Relaxed structures: amorphous La0.5Ta0.5O1.71N0.19 on 4H-SiC

The learned potential PET-MAD made the insulator by melting and quenching. DFT then relaxed each cell, the stacks only partly.

A periodic stack with two interfaces, and hydrogen caps where the channel is cut (C120H24La15N6O63Si120Ta15), relaxed in r2SCAN:
363
Lattice="9.2284 5.328 0 -9.2284 5.328 0 0 0 44.2669" pbc="T T T"
Si -4.642 2.684 0.014
Si 1.519 2.661 0.037
Si -3.074 5.313 0.016
Si 0.019 5.276 0.015
Si 9.193 5.347 0.017
Si -1.569 2.669 0.068
Si -6.145 5.345 0.105
C 4.624 4.426 0.542
C -0.022 1.789 0.644
C 3.061 1.787 0.648
C -7.709 4.464 0.628
C -3.098 7.099 0.57
C 0.014 7.089 0.554
C 3.068 7.106 0.612
C 6.12 7.095 0.605
C -1.547 9.759 0.619
C -4.615 4.442 0.664
C -1.542 4.442 0.653
C 1.544 4.423 0.663
Si -0.004 1.779 2.528
Si 3.076 1.782 2.53
Si -4.611 4.438 2.536
Si -1.538 4.441 2.529
Si 1.54 4.436 2.527
Si 4.622 4.433 2.477
Si 7.685 4.438 2.502
Si -3.083 7.105 2.489
Si 0.006 7.1 2.487
Si 3.075 7.103 2.508
Si 6.142 7.098 2.508
Si 1.531 9.771 2.521
C -1.538 0.888 3.142
C 1.538 0.888 3.142
C -6.152 3.552 3.142
C -3.076 3.552 3.142
C 0 3.552 3.142
C 3.076 3.552 3.142
C 6.152 3.552 3.142
C -4.614 6.216 3.142
C -1.538 6.216 3.142
C 1.538 6.216 3.142
C 4.614 6.216 3.142
C 0 8.88 3.142
Si -1.538 0.888 5.036
Si 1.538 0.888 5.036
Si -6.152 3.552 5.036
Si -3.076 3.552 5.036
Si 0 3.552 5.036
Si 3.076 3.552 5.036
Si 6.152 3.552 5.036
Si -4.614 6.216 5.036
Si -1.538 6.216 5.036
Si 1.538 6.216 5.036
Si 4.614 6.216 5.036
Si 0 8.88 5.036
C -3.076 1.776 5.666
C 0 1.776 5.666
C 3.076 1.776 5.666
C -7.69 4.44 5.666
C -4.614 4.44 5.666
C -1.538 4.44 5.666
C 1.538 4.44 5.666
C 4.614 4.44 5.666
C 7.69 4.44 5.666
C -3.076 7.104 5.666
C 0 7.104 5.666
C 3.076 7.104 5.666
Si -3.076 1.776 7.554
Si 0 1.776 7.554
Si 3.076 1.776 7.554
Si -7.69 4.44 7.554
Si -4.614 4.44 7.554
Si -1.538 4.44 7.554
Si 1.538 4.44 7.554
Si 4.614 4.44 7.554
Si 7.69 4.44 7.554
Si -3.076 7.104 7.554
Si 0 7.104 7.554
Si 3.076 7.104 7.554
C 0 0 8.178
C -4.614 2.664 8.178
C -1.538 2.664 8.178
C 1.538 2.664 8.178
C 4.614 2.664 8.178
C -6.152 5.328 8.178
C -3.076 5.328 8.178
C 0 5.328 8.178
C 3.076 5.328 8.178
C 6.152 5.328 8.178
C -1.538 7.992 8.178
C 1.538 7.992 8.178
Si 0 0 10.071
Si -4.614 2.664 10.071
Si -1.538 2.664 10.071
Si 1.538 2.664 10.071
Si 4.614 2.664 10.071
Si -6.152 5.328 10.071
Si -3.076 5.328 10.071
Si 0 5.328 10.071
Si 3.076 5.328 10.071
Si 6.152 5.328 10.071
Si -1.538 7.992 10.071
Si 1.538 7.992 10.071
C -3.076 1.776 10.702
C 0 1.776 10.702
C 3.076 1.776 10.702
C -7.69 4.44 10.702
C -4.614 4.44 10.702
C -1.538 4.44 10.702
C 1.538 4.44 10.702
C 4.614 4.44 10.702
C 7.69 4.44 10.702
C -3.076 7.104 10.702
C 0 7.104 10.702
C 3.076 7.104 10.702
H -3.076 1.776 11.772
H 0 1.776 11.772
H 3.076 1.776 11.772
H -7.69 4.44 11.772
H -4.614 4.44 11.772
H -1.538 4.44 11.772
H 1.538 4.44 11.772
H 4.614 4.44 11.772
H 7.69 4.44 11.772
H -3.076 7.104 11.772
H 0 7.104 11.772
H 3.076 7.104 11.772
H -3.076 1.776 15.632
H 0 1.776 15.632
H 3.076 1.776 15.632
H -7.69 4.44 15.632
H -4.614 4.44 15.632
H -1.538 4.44 15.632
H 1.538 4.44 15.632
H 4.614 4.44 15.632
H 7.69 4.44 15.632
H -3.076 7.104 15.632
H 0 7.104 15.632
H 3.076 7.104 15.632
C -3.076 1.776 16.702
C 0 1.776 16.702
C 3.076 1.776 16.702
C -7.69 4.44 16.702
C -4.614 4.44 16.702
C -1.538 4.44 16.702
C 1.538 4.44 16.702
C 4.614 4.44 16.702
C 7.69 4.44 16.702
C -3.076 7.104 16.702
C 0 7.104 16.702
C 3.076 7.104 16.702
Si 0 0 17.333
Si -4.614 2.664 17.333
Si -1.538 2.664 17.333
Si 1.538 2.664 17.333
Si 4.614 2.664 17.333
Si -6.152 5.328 17.333
Si -3.076 5.328 17.333
Si 0 5.328 17.333
Si 3.076 5.328 17.333
Si 6.152 5.328 17.333
Si -1.538 7.992 17.333
Si 1.538 7.992 17.333
C 0 0 19.227
C -4.614 2.664 19.227
C -1.538 2.664 19.227
C 1.538 2.664 19.227
C 4.614 2.664 19.227
C -6.152 5.328 19.227
C -3.076 5.328 19.227
C 0 5.328 19.227
C 3.076 5.328 19.227
C 6.152 5.328 19.227
C -1.538 7.992 19.227
C 1.538 7.992 19.227
Si -3.076 1.776 19.85
Si 0 1.776 19.85
Si 3.076 1.776 19.85
Si -7.69 4.44 19.85
Si -4.614 4.44 19.85
Si -1.538 4.44 19.85
Si 1.538 4.44 19.85
Si 4.614 4.44 19.85
Si 7.69 4.44 19.85
Si -3.076 7.104 19.85
Si 0 7.104 19.85
Si 3.076 7.104 19.85
C -3.076 1.776 21.738
C 0 1.776 21.738
C 3.076 1.776 21.738
C -7.69 4.44 21.738
C -4.614 4.44 21.738
C -1.538 4.44 21.738
C 1.538 4.44 21.738
C 4.614 4.44 21.738
C 7.69 4.44 21.738
C -3.076 7.104 21.738
C 0 7.104 21.738
C 3.076 7.104 21.738
Si -1.538 0.888 22.369
Si 1.538 0.888 22.369
Si -6.152 3.552 22.369
Si -3.076 3.552 22.369
Si 0 3.552 22.369
Si 3.076 3.552 22.369
Si 6.152 3.552 22.369
Si -4.614 6.216 22.369
Si -1.538 6.216 22.369
Si 1.538 6.216 22.369
Si 4.614 6.216 22.369
Si 0 8.88 22.369
C -1.538 0.888 24.262
C 1.538 0.888 24.262
C -6.152 3.552 24.262
C -3.076 3.552 24.262
C 0 3.552 24.262
C 3.076 3.552 24.262
C 6.152 3.552 24.262
C -4.614 6.216 24.262
C -1.538 6.216 24.262
C 1.538 6.216 24.262
C 4.614 6.216 24.262
C 0 8.88 24.262
Si -0.002 1.785 24.897
Si -7.687 4.442 24.875
Si -4.604 4.436 24.902
Si -1.536 4.44 24.905
Si 1.534 4.437 24.902
Si 4.614 4.44 24.932
Si -6.148 7.098 24.877
Si -3.083 7.105 24.898
Si 0 7.099 24.878
Si 3.075 7.105 24.869
Si 6.16 7.094 24.909
Si -1.535 9.768 24.891
C -6.135 7.075 26.746
C 3.065 7.117 26.728
C 0.004 1.808 26.784
C -4.579 4.422 26.809
C -1.53 4.449 26.798
C 1.537 4.43 26.813
C -7.676 4.451 26.752
C -3.089 7.116 26.797
C 0.006 7.098 26.757
C 6.171 7.073 26.8
C -1.511 9.762 26.772
C 4.608 4.442 26.887
Si 1.538 8.014 27.33
Si 0.025 0.033 27.372
Si 1.584 2.628 27.383
Si -6.129 5.3 27.367
Si -3.046 5.347 27.431
Si 0 5.339 27.427
Si 3.039 5.381 27.403
Si 4.617 7.942 27.387
Si -1.528 7.988 27.354
Si -1.555 2.672 27.459
Si 6.213 5.304 27.483
Si -4.647 7.955 27.461
O 0.075 0.129 28.975
O 1.765 2.53 29.036
O -6.072 5.323 29.019
O 2.897 5.554 29.046
O 4.561 7.804 28.994
O -1.514 7.901 29.003
O 1.506 8.029 28.974
O -1.594 2.758 29.091
O 6.337 5.15 29.121
O -0.001 5.42 29.104
O -2.94 5.456 29.086
O -4.83 7.852 29.122
La 4.551 4.571 30.406
Ta -1.646 6.458 30.41
Ta -6.18 6.663 30.412
Ta 1.708 6.78 30.426
La 0.153 3.292 30.451
La -3.973 3.699 30.633
La -0.642 9.597 30.611
N 0.015 7.197 31.201
O 1.413 0.924 31.343
O 1.945 5.042 31.346
O -1.708 4.756 31.357
O -2.782 7.537 31.398
O -5.027 5.671 31.499
O 2.855 7.731 31.564
O 3.422 2.828 31.654
O -3.163 2.262 32.438
N 7.433 4.94 32.687
O 0.677 3.276 32.883
O 4.342 5.151 32.871
Ta 2.428 4.38 33.169
La -4.208 7.191 33.345
Ta 6.144 5.963 33.475
La -1.55 3.84 33.558
La 1.232 1.059 33.751
La 2.295 7.932 33.939
O -3.481 5.018 33.961
O 0.476 9.464 34.156
O 2.845 2.923 34.412
O -6.083 5.286 34.396
N 1.862 5.596 34.438
O -1.705 7.366 34.394
Ta -1.361 9.155 34.74
N -1.787 1.613 34.77
O 5.988 4.514 34.954
Ta -4.521 4.671 35.536
O 3.963 8.22 35.505
O -0.519 3.984 35.718
O -4.027 6.617 36.028
La 1.756 3.999 36.44
Ta -1.549 2.388 36.476
La -1.545 6.169 36.5
N -2.98 3.976 36.611
N -1.15 9.127 36.622
O 0.189 1.745 37.056
La 5.784 4.502 37.423
O -5.542 5.098 37.446
O 0.599 5.777 37.436
O 3.689 2.958 37.534
O 6.431 6.717 37.567
O 2.021 8.292 37.742
Ta -4.688 6.72 37.955
La -4.752 2.759 38.101
La 0.513 10.037 38.206
O 3.358 5.907 38.275
O -2.843 6.954 38.295
Ta 1.484 6.763 38.759
O 0.015 7.801 39.36
O 5.567 4.043 39.657
O 8.111 4.889 40.005
O -4.896 6.756 39.954
O 1.21 5.296 40.15
O 2.856 7.602 40.211
O 2.307 3.093 40.41
O -4.46 4.115 40.359
O -1.379 4.356 40.487
O -7.019 5.224 40.507
La -2.111 7.857 40.493
O -2.953 1.868 40.561
O -0.142 2.105 40.594
La 4.079 5.322 40.735
Ta 0.537 3.875 41.178
Ta -1.381 0.83 41.31
Ta -2.889 3.682 41.349
Ta -6.172 6.96 41.309
Ta -6.213 3.702 41.412
O 6.298 5.397 42.525
O -4.869 7.829 42.522
O 1.536 2.604 42.64
O -4.695 2.883 42.603
O -3.038 5.127 42.644
O 2.972 5.293 42.649
O -1.55 7.976 42.617
O 1.76 8.28 42.629
O -0.168 0.161 42.656
O -1.675 2.66 42.675
O 0.078 4.969 42.667
O -6.05 5.396 42.714
Si 3.055 5.316 44.247
Si 6.172 5.32 44.182
Si -4.652 7.967 44.195
Si -1.541 7.986 44.213
Si 1.551 8.023 44.258

A periodic stack with two interfaces, and hydrogen caps where the channel is cut (C120H24La15N6O63Si120Ta15), relaxed in r2SCAN:
363
Lattice="9.2284 5.328 0 -9.2284 5.328 0 0 0 44.3721" pbc="T T T"
Si -3.055 5.301 0.01
Si -1.492 2.692 0.094
Si 1.555 2.656 0.059
Si 0.014 5.345 0.133
Si 3.088 5.295 0.073
C 6.174 7.083 0.548
C -7.686 4.439 0.579
C -4.621 4.407 0.562
C 4.637 4.42 0.636
C -6.125 7.09 0.585
C -3.056 7.085 0.622
C -0.001 7.128 0.626
C 3.084 7.084 0.608
C -1.535 9.752 0.626
C 0.022 1.768 0.652
C -1.527 4.446 0.7
C 1.55 4.426 0.688
Si 0.008 1.772 2.529
Si -7.687 4.439 2.482
Si -4.622 4.429 2.475
Si -1.54 4.442 2.549
Si 1.542 4.435 2.547
Si 4.622 4.434 2.515
Si -6.144 7.098 2.495
Si -3.073 7.102 2.507
Si -0.003 7.115 2.514
Si 3.079 7.104 2.498
Si 6.152 7.097 2.486
Si -1.538 9.762 2.508
C -1.538 0.888 3.142
C 1.538 0.888 3.142
C -6.152 3.552 3.142
C -3.076 3.552 3.142
C 0 3.552 3.142
C 3.076 3.552 3.142
C 6.152 3.552 3.142
C -4.614 6.216 3.142
C -1.538 6.216 3.142
C 1.538 6.216 3.142
C 4.614 6.216 3.142
C 0 8.88 3.142
Si -1.538 0.888 5.036
Si 1.538 0.888 5.036
Si -6.152 3.552 5.036
Si -3.076 3.552 5.036
Si 0 3.552 5.036
Si 3.076 3.552 5.036
Si 6.152 3.552 5.036
Si -4.614 6.216 5.036
Si -1.538 6.216 5.036
Si 1.538 6.216 5.036
Si 4.614 6.216 5.036
Si 0 8.88 5.036
C -3.076 1.776 5.666
C 0 1.776 5.666
C 3.076 1.776 5.666
C -7.69 4.44 5.666
C -4.614 4.44 5.666
C -1.538 4.44 5.666
C 1.538 4.44 5.666
C 4.614 4.44 5.666
C 7.69 4.44 5.666
C -3.076 7.104 5.666
C 0 7.104 5.666
C 3.076 7.104 5.666
Si -3.076 1.776 7.554
Si 0 1.776 7.554
Si 3.076 1.776 7.554
Si -7.69 4.44 7.554
Si -4.614 4.44 7.554
Si -1.538 4.44 7.554
Si 1.538 4.44 7.554
Si 4.614 4.44 7.554
Si 7.69 4.44 7.554
Si -3.076 7.104 7.554
Si 0 7.104 7.554
Si 3.076 7.104 7.554
C 0 0 8.178
C -4.614 2.664 8.178
C -1.538 2.664 8.178
C 1.538 2.664 8.178
C 4.614 2.664 8.178
C -6.152 5.328 8.178
C -3.076 5.328 8.178
C 0 5.328 8.178
C 3.076 5.328 8.178
C 6.152 5.328 8.178
C -1.538 7.992 8.178
C 1.538 7.992 8.178
Si 0 0 10.071
Si -4.614 2.664 10.071
Si -1.538 2.664 10.071
Si 1.538 2.664 10.071
Si 4.614 2.664 10.071
Si -6.152 5.328 10.071
Si -3.076 5.328 10.071
Si 0 5.328 10.071
Si 3.076 5.328 10.071
Si 6.152 5.328 10.071
Si -1.538 7.992 10.071
Si 1.538 7.992 10.071
C -3.076 1.776 10.702
C 0 1.776 10.702
C 3.076 1.776 10.702
C -7.69 4.44 10.702
C -4.614 4.44 10.702
C -1.538 4.44 10.702
C 1.538 4.44 10.702
C 4.614 4.44 10.702
C 7.69 4.44 10.702
C -3.076 7.104 10.702
C 0 7.104 10.702
C 3.076 7.104 10.702
H -3.076 1.776 11.772
H 0 1.776 11.772
H 3.076 1.776 11.772
H -7.69 4.44 11.772
H -4.614 4.44 11.772
H -1.538 4.44 11.772
H 1.538 4.44 11.772
H 4.614 4.44 11.772
H 7.69 4.44 11.772
H -3.076 7.104 11.772
H 0 7.104 11.772
H 3.076 7.104 11.772
H -3.076 1.776 15.632
H 0 1.776 15.632
H 3.076 1.776 15.632
H -7.69 4.44 15.632
H -4.614 4.44 15.632
H -1.538 4.44 15.632
H 1.538 4.44 15.632
H 4.614 4.44 15.632
H 7.69 4.44 15.632
H -3.076 7.104 15.632
H 0 7.104 15.632
H 3.076 7.104 15.632
C -3.076 1.776 16.702
C 0 1.776 16.702
C 3.076 1.776 16.702
C -7.69 4.44 16.702
C -4.614 4.44 16.702
C -1.538 4.44 16.702
C 1.538 4.44 16.702
C 4.614 4.44 16.702
C 7.69 4.44 16.702
C -3.076 7.104 16.702
C 0 7.104 16.702
C 3.076 7.104 16.702
Si 0 0 17.333
Si -4.614 2.664 17.333
Si -1.538 2.664 17.333
Si 1.538 2.664 17.333
Si 4.614 2.664 17.333
Si -6.152 5.328 17.333
Si -3.076 5.328 17.333
Si 0 5.328 17.333
Si 3.076 5.328 17.333
Si 6.152 5.328 17.333
Si -1.538 7.992 17.333
Si 1.538 7.992 17.333
C 0 0 19.227
C -4.614 2.664 19.227
C -1.538 2.664 19.227
C 1.538 2.664 19.227
C 4.614 2.664 19.227
C -6.152 5.328 19.227
C -3.076 5.328 19.227
C 0 5.328 19.227
C 3.076 5.328 19.227
C 6.152 5.328 19.227
C -1.538 7.992 19.227
C 1.538 7.992 19.227
Si -3.076 1.776 19.85
Si 0 1.776 19.85
Si 3.076 1.776 19.85
Si -7.69 4.44 19.85
Si -4.614 4.44 19.85
Si -1.538 4.44 19.85
Si 1.538 4.44 19.85
Si 4.614 4.44 19.85
Si 7.69 4.44 19.85
Si -3.076 7.104 19.85
Si 0 7.104 19.85
Si 3.076 7.104 19.85
C -3.076 1.776 21.738
C 0 1.776 21.738
C 3.076 1.776 21.738
C -7.69 4.44 21.738
C -4.614 4.44 21.738
C -1.538 4.44 21.738
C 1.538 4.44 21.738
C 4.614 4.44 21.738
C 7.69 4.44 21.738
C -3.076 7.104 21.738
C 0 7.104 21.738
C 3.076 7.104 21.738
Si -1.538 0.888 22.369
Si 1.538 0.888 22.369
Si -6.152 3.552 22.369
Si -3.076 3.552 22.369
Si 0 3.552 22.369
Si 3.076 3.552 22.369
Si 6.152 3.552 22.369
Si -4.614 6.216 22.369
Si -1.538 6.216 22.369
Si 1.538 6.216 22.369
Si 4.614 6.216 22.369
Si 0 8.88 22.369
C -1.538 0.888 24.262
C 1.538 0.888 24.262
C -6.152 3.552 24.262
C -3.076 3.552 24.262
C 0 3.552 24.262
C 3.076 3.552 24.262
C 6.152 3.552 24.262
C -4.614 6.216 24.262
C -1.538 6.216 24.262
C 1.538 6.216 24.262
C 4.614 6.216 24.262
C 0 8.88 24.262
Si -3.075 1.779 24.888
Si -0.009 1.772 24.882
Si 3.074 1.774 24.889
Si -4.614 4.438 24.877
Si -1.544 4.442 24.899
Si 1.538 4.448 24.864
Si 4.622 4.439 24.896
Si -3.083 7.102 24.908
Si 0.001 7.109 24.895
Si 3.076 7.105 24.872
Si -1.533 9.769 24.928
Si 1.529 9.765 24.915
C -4.627 4.443 26.749
C 1.542 4.468 26.732
C 3.077 7.105 26.746
C -3.08 1.795 26.784
C -0.027 1.788 26.753
C 3.049 1.783 26.8
C 4.629 4.447 26.812
C -1.558 4.459 26.797
C -3.112 7.104 26.821
C -0.004 7.119 26.778
C 1.521 9.766 26.835
C 7.695 4.447 26.855
Si 1.49 2.705 27.302
Si 3.076 5.332 27.345
Si -4.63 2.677 27.368
Si -1.542 2.688 27.397
Si 4.578 2.675 27.421
Si -6.158 5.317 27.379
Si -3.118 5.322 27.443
Si 0.002 5.345 27.39
Si 6.167 5.362 27.436
Si -1.553 7.968 27.438
Si 1.543 7.971 27.412
Si 0.009 0.045 27.536
O 1.302 2.854 28.921
O -6.012 5.221 29.02
O 0.021 5.342 28.993
O 3.13 5.4 29.007
N -4.646 2.683 29.134
O -1.562 2.67 29.088
O 4.407 2.711 29.093
O -3.248 5.231 29.09
O 6.215 5.558 29.096
O 1.728 7.8 29.054
O -1.591 7.851 29.059
N 0.038 0.278 29.241
Ta 0.356 1.942 30.247
Ta 3.013 6.867 30.191
Ta -3.044 1.832 30.341
Ta -4.919 4.354 30.313
La -1.351 5.353 30.635
La -1.42 9.393 30.646
Ta 3.989 2.507 30.913
O 2.093 1.646 31.022
O -3.29 3.567 31.234
O 4.689 6.4 31.243
O -1.52 1.185 31.309
O -4.701 6.094 31.439
O -0.06 3.467 31.483
O 1.856 6.25 31.54
N 3.013 8.764 31.455
O 5.462 3.413 31.702
O -0.564 7.377 31.778
O 0.497 9.806 32.346
O 3.104 3.53 32.367
Ta 1.149 7.953 32.36
La -6.754 5.701 33.093
La 0.993 4.124 33.647
Ta 4.589 4.157 33.6
La -1.076 0.889 33.843
O 5.838 5.546 33.757
O 1.102 1.945 34.004
La -4.481 2.765 34.037
N 1.492 7.496 34.128
N -2.159 3.15 34.24
O 3.201 4.931 34.637
O -4.155 8.052 34.589
O -5.653 4.709 34.769
O -1.231 7.079 34.929
O 0.176 9.902 35.169
Ta 0.197 8.113 35.545
O -1.127 1.4 36.076
Ta -1.721 3.246 36.068
O -0.047 4.119 36.108
O 4.93 7.584 36.286
La -3.003 6.994 36.405
La -6.876 5.284 36.814
O -2.896 4.616 36.925
O 1.615 8.131 36.91
La 3.089 6.149 36.974
O -0.99 8.227 37.272
O 5.449 3.968 37.606
O -5.189 6.977 37.584
La 7.432 5.374 37.881
O -2.089 2.52 38.116
O 2.659 4.069 38.064
O -5.414 4.397 38.146
Ta -4.006 3.182 38.201
O 0.465 10.272 38.396
La 0.295 4.102 38.61
Ta 4.181 3.135 38.717
O 0.958 6.396 38.726
O 4.312 6.908 38.778
Ta 0.392 8.235 38.856
O -3.712 3.607 40.03
O -3.483 7.705 39.974
O 1.822 8.731 39.99
O -0.942 8.352 40.14
O 6.967 5.145 40.216
O 3.039 2.05 40.261
O 4.273 4.44 40.403
O -1.136 4.747 40.368
O -0.127 2.281 40.45
O 1.545 4.461 40.73
La -8.073 5.601 41.005
La -4.29 5.631 41.09
La 2.66 6.853 41.11
La -2.73 1.829 41.246
Ta -2.666 8.916 41.286
Ta -0.108 3.916 41.62
Ta 3.203 3.452 41.653
O -6.174 5.376 42.614
O 4.598 7.768 42.621
N -4.514 8.046 42.587
O -0.134 0.086 42.745
O 1.573 2.747 42.742
O 6.173 5.131 42.666
O 1.573 7.929 42.711
O -1.679 8.097 42.69
O -1.335 2.857 42.822
O 3.075 5.117 42.802
O -2.991 5.26 42.773
O 0.054 5.315 42.885
Si -6.153 5.312 44.268
Si 6.167 5.273 44.334
Si 4.606 7.946 44.263
Si -4.564 7.973 44.343
Si 1.544 7.982 44.321
Si 9.213 5.323 44.358
Si -1.54 7.989 44.351
